Relaxed surfaces of LiAg4F5 (I4)

Miller indices refer to the conventional cell with roughly a = 7.5 Å, c = 4.9 Å. A slab's termination, or an adsorbate's site, needn't be the most stable one. Unless it was free, the lattice is the bulk crystal's, which may come from another functional.

A (001) slab (20 Ag, 25 F and 5 Li atoms), relaxed in r2SCAN with the first 10 atoms held:
50
Lattice="7.3907 0 0 0 7.3907 0 0 0 24.114" pbc="T T F"
F 0 0 11.876
F 4.697 1.985 12.045
F 1.985 2.694 12.045
F 5.406 4.697 12.045
F 2.694 5.406 12.045
Ag 2.365 0.368 12.082
Ag 7.023 2.365 12.082
Ag 0.368 5.025 12.082
Ag 5.025 7.023 12.082
Li 3.695 3.695 12.238
F 4.831 1.946 7.248
F 1.946 2.56 7.248
F 5.445 4.831 7.248
F 2.56 5.445 7.248
Ag 2.358 0.324 7.42
Ag 7.067 2.358 7.42
Li 3.695 3.695 7.431
Ag 0.324 5.033 7.42
Ag 5.033 7.067 7.42
F 0 0 7.642
F 3.695 3.695 9.388
Li 0 0 9.74
Ag 4.064 1.338 9.683
Ag 1.338 3.327 9.683
Ag 6.053 4.064 9.683
Ag 3.327 6.053 9.683
F 1.74 1.041 9.772
F 6.35 1.74 9.772
F 1.041 5.651 9.772
F 5.651 6.35 9.772
F 1.685 1.043 14.367
Ag 4.055 1.321 14.389
F 6.348 1.685 14.367
Ag 1.321 3.335 14.389
Ag 6.07 4.055 14.389
F 1.043 5.705 14.367
Ag 3.335 6.07 14.389
F 5.705 6.348 14.367
Li 0 0 14.525
F 3.695 3.695 14.515
F 0 0 16.555
Li 3.695 3.695 16.62
Ag 2.368 0.359 16.67
Ag 7.031 2.368 16.67
Ag 0.359 5.022 16.67
Ag 5.022 7.031 16.67
F 4.772 1.934 16.814
F 1.934 2.618 16.814
F 5.456 4.772 16.814
F 2.618 5.456 16.814

A (130) slab (20 Ag, 25 F and 5 Li atoms), relaxed in r2SCAN with the first 12 atoms held:
50
Lattice="4.6759 0 0 2.3379 11.6858 0 0 0 24.5666" pbc="T T F"
F 4.449 1.939 10.355
F 2.111 2.735 11.874
Ag 4.487 7.034 11.884
F 6.787 11.277 11.885
Ag 2.149 0.399 12.306
Li 2.305 4.674 12.283
F 4.28 4.674 12.283
Ag 2.149 8.95 12.26
Ag 4.487 2.314 12.682
F 2.111 6.613 12.692
F 4.449 9.758 12.681
F 4.449 7.41 14.211
F 2.171 2.167 7.259
F 4.504 4.934 7.323
Ag 2.13 9.391 7.332
F 1.921 7.004 7.55
F 4.445 8.917 7.532
Ag 4.508 2.553 7.639
Ag 4.522 11.377 7.582
Li 4.704 6.951 7.662
F 4.5 0.213 7.902
Ag 2.192 4.698 7.859
F 4.432 6.719 9.512
Ag 2.14 2.436 9.583
F 2.109 9.706 9.69
F 1.944 0.002 9.942
Ag 4.472 4.311 9.884
Li 4.651 0.002 9.975
Ag 2.128 7.358 9.971
Ag 4.472 9.319 10.246
F 2.09 5.075 10.362
F 2.09 4.273 14.204
Ag 4.472 0.03 14.321
Ag 2.128 1.99 14.596
F 1.944 9.347 14.625
Li 4.651 9.346 14.592
Ag 4.472 5.038 14.683
F 4.447 11.328 14.876
Ag 2.14 6.912 14.983
F 4.432 2.63 15.054
Ag 2.192 4.65 16.708
F 4.5 9.136 16.665
Li 4.704 2.397 16.905
Ag 4.508 6.795 16.928
F 4.445 0.432 17.034
F 1.921 2.345 17.017
Ag 2.184 9.657 16.985
F 4.504 4.414 17.244
Ag 4.468 11.644 17.235
F 2.171 7.182 17.308

A (101) slab (12 Ag, 15 F and 3 Li atoms), relaxed in r2SCAN with the first 10 atoms held:
30
Lattice="5.7251 0 0 0.9547 5.645 0 0 0 25.5556" pbc="T T F"
Li 4.784 4.043 11.151
F 0.888 3.35 11.523
Ag 2.604 1.719 11.731
F 4.366 0.162 11.902
F 3.977 3.361 12.821
Ag 2.129 4.896 12.799
Ag 5.657 1.684 13.192
F 2.496 0.798 14.025
Ag 5.182 4.861 14.26
F 1.204 3.256 14.404
F 3.133 5.353 7.344
Li 0.54 0.435 7.375
F 0.407 2.211 7.609
Ag 4.27 3.521 7.947
F 6.092 5.212 8.507
Ag 3.18 0.947 8.956
Ag 1.636 3.243 9.209
F 4.574 2.376 10.048
F 3.159 4.727 10.219
Ag 0.457 0.708 10.384
Li 2.851 2.385 15.154
F 4.712 1.653 15.417
F 3.457 4.166 15.811
Ag 1.599 5.637 15.839
F 2.049 1.666 16.706
Ag 5.832 3.093 16.867
Ag 4.634 5.606 17.218
F 1.469 4.516 17.983
Ag 3.159 3.229 18.238
F 4.573 1.645 18.368

A (110) slab (24 Ag, 30 F and 6 Li atoms), relaxed in r2SCAN with the first 28 atoms held:
60
Lattice="5.7251 0 0 1.9063 8.5364 0 0 0 30.0781" pbc="T T F"
F 0.703 3.124 11.925
F 4.518 7.392 11.925
F 5.564 0.361 12.426
Li 4.757 2.165 12.426
F 3.654 4.629 12.426
Li 2.847 6.433 12.426
F 2.928 1.558 12.927
F 6.743 5.826 12.927
Ag 1.974 3.652 13.838
Ag 5.79 7.92 13.838
F 5.135 2.546 14.343
F 3.226 6.814 14.343
Ag 1.212 0.75 14.359
Ag 5.028 5.018 14.359
F 5.175 0.002 15.735
Ag 3.404 1.73 15.72
F 3.265 4.271 15.735
Ag 1.494 5.998 15.72
Ag 0.732 3.096 16.24
Ag 4.548 7.364 16.24
F 1.657 0.99 17.151
F 5.473 5.258 17.151
Li 5.712 0.03 17.652
F 4.609 2.495 17.652
Li 3.802 4.299 17.652
F 2.699 6.763 17.652
F 1.973 3.692 18.153
F 5.789 7.961 18.153
F 1.253 3.292 7.522
F 2.1 6.68 7.513
Li 7.272 8.348 7.63
F 3.647 0.065 8.101
Ag 6.253 5.481 8.276
Ag 2.876 2.174 8.466
F 4.265 4.61 8.887
F 0.626 0.51 8.971
Ag 4.001 7.078 9.012
Ag 5.877 2.812 9.401
Ag 6.338 8.052 10.445
F 4.096 2.071 10.55
Ag 2.422 4.069 10.472
F 2.337 6.411 10.524
Ag 1.788 0.944 10.988
Ag 5.504 5.316 11.01
Ag 2.875 1.491 19.065
Ag 6.705 5.813 19.132
F 4.196 4.72 19.514
F 0.447 0.266 19.604
Ag 5.915 3.06 19.558
Ag 4.04 7.026 19.58
F 4.234 2.029 20.92
Ag 2.548 3.842 20.888
Ag 6.229 8.197 20.949
Ag 1.258 1.275 21.403
F 1.653 6.187 21.371
F 4.169 7.786 21.923
Ag 5.754 3.827 22.421
Li 3.156 6.401 22.374
F 3.956 4.86 22.533
F 1.735 2.699 22.953

A (130) slab (80 Ag, 100 F and 20 Li atoms), relaxed in r2SCAN with the first 48 atoms held:
200
Lattice="9.3517 0 0 4.6759 23.3715 0 0 0 24.5666" pbc="T T F"
F 4.449 1.939 10.355
F 9.125 1.939 10.355
F 6.787 13.625 10.355
F 11.463 13.625 10.355
F 2.111 2.735 11.874
F 6.787 2.735 11.874
Ag 4.487 7.034 11.884
Ag 9.162 7.034 11.884
F 6.787 11.277 11.885
F 11.463 11.277 11.885
F 4.449 14.421 11.874
F 9.125 14.421 11.874
Ag 6.825 18.72 11.884
Ag 11.5 18.72 11.884
F 9.125 22.962 11.885
F 13.801 22.962 11.885
Ag 2.149 0.399 12.306
Ag 6.825 0.399 12.306
Li 2.305 4.674 12.283
F 4.28 4.674 12.283
Li 6.98 4.674 12.283
F 8.956 4.674 12.283
Ag 2.149 8.95 12.26
Ag 6.825 8.95 12.26
Ag 4.487 12.085 12.306
Ag 9.162 12.085 12.306
Li 4.642 16.36 12.283
F 6.618 16.36 12.283
Li 9.318 16.36 12.283
F 11.294 16.36 12.283
Ag 4.487 20.635 12.26
Ag 9.162 20.635 12.26
Ag 4.487 2.314 12.682
Ag 9.162 2.314 12.682
F 2.111 6.613 12.692
F 6.787 6.613 12.692
F 4.449 9.758 12.681
F 9.125 9.758 12.681
Ag 6.825 14 12.682
Ag 11.5 14 12.682
F 4.449 18.299 12.692
F 9.125 18.299 12.692
F 6.787 21.443 12.681
F 11.463 21.443 12.681
F 4.449 7.41 14.211
F 9.125 7.41 14.211
F 6.787 19.095 14.211
F 11.463 19.095 14.211
F 9.096 8.742 6.819
F 11.442 20.43 6.832
F 2.21 1.729 7.235
Ag 6.919 8.87 7.247
F 4.549 13.421 7.245
F 9.591 14.137 7.246
F 7.249 2.446 7.257
F 4.036 4.73 7.323
F 6.383 16.417 7.319
Ag 9.261 20.559 7.254
F 9.165 5.251 7.397
Ag 2.241 9.473 7.384
F 11.511 16.937 7.385
Ag 4.581 21.159 7.383
F 6.196 6.606 7.52
Li 9.622 7.093 7.529
F 2.219 7.167 7.516
F 4.645 8.868 7.462
F 8.541 18.297 7.52
Li 11.964 18.777 7.532
F 4.56 18.852 7.518
F 6.983 20.552 7.475
Ag 9.448 2.288 7.592
Ag 6.773 4.548 7.623
Ag 1.875 4.625 7.633
Ag 4.807 11.146 7.645
Ag 11.784 13.974 7.585
Ag 9.116 16.238 7.621
Ag 4.221 16.31 7.634
Ag 7.143 22.829 7.638
Ag 4.505 2.58 7.652
Li 4.295 6.877 7.67
Ag 9.053 10.908 7.719
Ag 6.849 14.267 7.654
Li 6.638 18.558 7.672
Ag 11.39 22.609 7.715
F 7.061 12.111 7.95
F 4.722 0.426 7.953
F 11.339 11.651 7.97
F 13.671 23.337 7.969
F 9.087 7.231 9.335
F 11.426 18.9 9.342
F 6.81 9.766 9.543
F 9.143 21.452 9.542
Ag 6.822 2.414 9.581
Ag 2.164 2.507 9.567
F 4.376 6.68 9.559
Ag 9.161 14.1 9.575
Ag 4.501 14.197 9.57
F 6.717 18.347 9.559
Ag 9.072 4.366 9.79
F 2.237 9.572 9.789
Ag 11.41 16.05 9.772
F 4.57 21.259 9.79
F 1.947 0.072 9.903
Ag 4.581 4.311 9.894
Ag 6.731 7.362 9.889
F 4.288 11.755 9.914
Ag 6.917 15.988 9.905
Ag 9.063 19.044 9.894
Li 4.683 0.046 9.968
F 6.662 0.001 9.973
Li 7.026 11.735 9.963
F 9.001 11.695 9.963
Li 11.675 11.678 9.966
Ag 4.444 18.925 10.048
Li 14.014 23.367 9.964
Ag 2.096 7.232 10.052
F 2.02 4.96 10.316
F 6.855 5.112 10.35
Ag 4.584 9.377 10.27
Ag 9.164 9.373 10.325
F 4.34 16.66 10.323
F 9.202 16.79 10.346
Ag 6.921 21.069 10.286
Ag 11.495 21.05 10.308
F 6.855 4.236 14.216
F 4.527 15.93 14.221
F 9.018 16.062 14.245
Ag 13.84 23.347 14.242
F 2.017 4.387 14.25
Ag 11.598 11.649 14.28
Ag 6.818 11.671 14.259
Ag 9.255 23.346 14.298
Ag 2.1 2.115 14.514
Ag 9.117 13.796 14.519
Li 4.685 9.301 14.6
F 6.662 9.348 14.593
Li 9.337 9.352 14.604
F 4.324 21.024 14.604
Li 6.999 21.041 14.6
Li 11.702 20.986 14.601
Ag 6.728 1.987 14.677
Ag 4.58 5.044 14.671
F 1.946 9.277 14.664
Ag 4.389 13.676 14.674
Ag 11.593 16.728 14.662
F 8.965 20.968 14.652
Ag 9.071 4.983 14.778
F 9.245 11.463 14.776
Ag 6.735 16.666 14.794
F 6.907 23.147 14.781
F 4.377 2.683 15.007
Ag 2.162 6.842 15.001
Ag 6.824 6.934 14.987
F 4.468 11.266 15.027
F 11.393 14.365 15.007
Ag 9.176 18.523 14.995
Ag 4.485 18.619 14.991
F 11.488 22.956 15.017
F 9.087 2.124 15.225
F 6.75 13.821 15.227
F 4.724 8.918 16.614
F 8.994 9.383 16.597
F 11.734 20.613 16.617
F 6.667 21.067 16.599
Ag 4.379 21.81 16.847
Li 4.295 2.478 16.895
Ag 1.878 4.725 16.93
Ag 6.774 4.797 16.942
Ag 4.505 6.765 16.917
Ag 2.471 9.891 16.928
Ag 6.713 10.112 16.852
Li 11.311 14.158 16.894
Ag 8.89 16.409 16.935
Ag 4.438 16.484 16.949
Ag 11.525 18.456 16.909
Ag 9.477 21.566 16.926
F 2.216 2.182 17.048
Li 9.619 2.258 17.034
Ag 9.45 7.061 16.98
Li 7.288 13.941 17.038
F 9.238 13.866 17.05
F 3.862 14.427 17.047
Ag 7.103 18.742 16.975
F 4.642 0.477 17.079
F 6.197 2.738 17.051
F 11.661 12.169 17.097
F 9.166 4.1 17.169
Ag 9.259 11.559 17.183
F 6.833 15.779 17.191
F 11.052 16.306 17.239
Ag 6.913 23.248 17.185
Ag 6.917 0.473 17.313
F 4.039 4.615 17.251
F 7.252 6.9 17.309
F 2.211 7.621 17.335
Ag 4.586 12.163 17.316
F 4.91 18.585 17.322
F 9.222 19.29 17.322
F 9.094 0.607 17.743
F 6.765 12.289 17.737
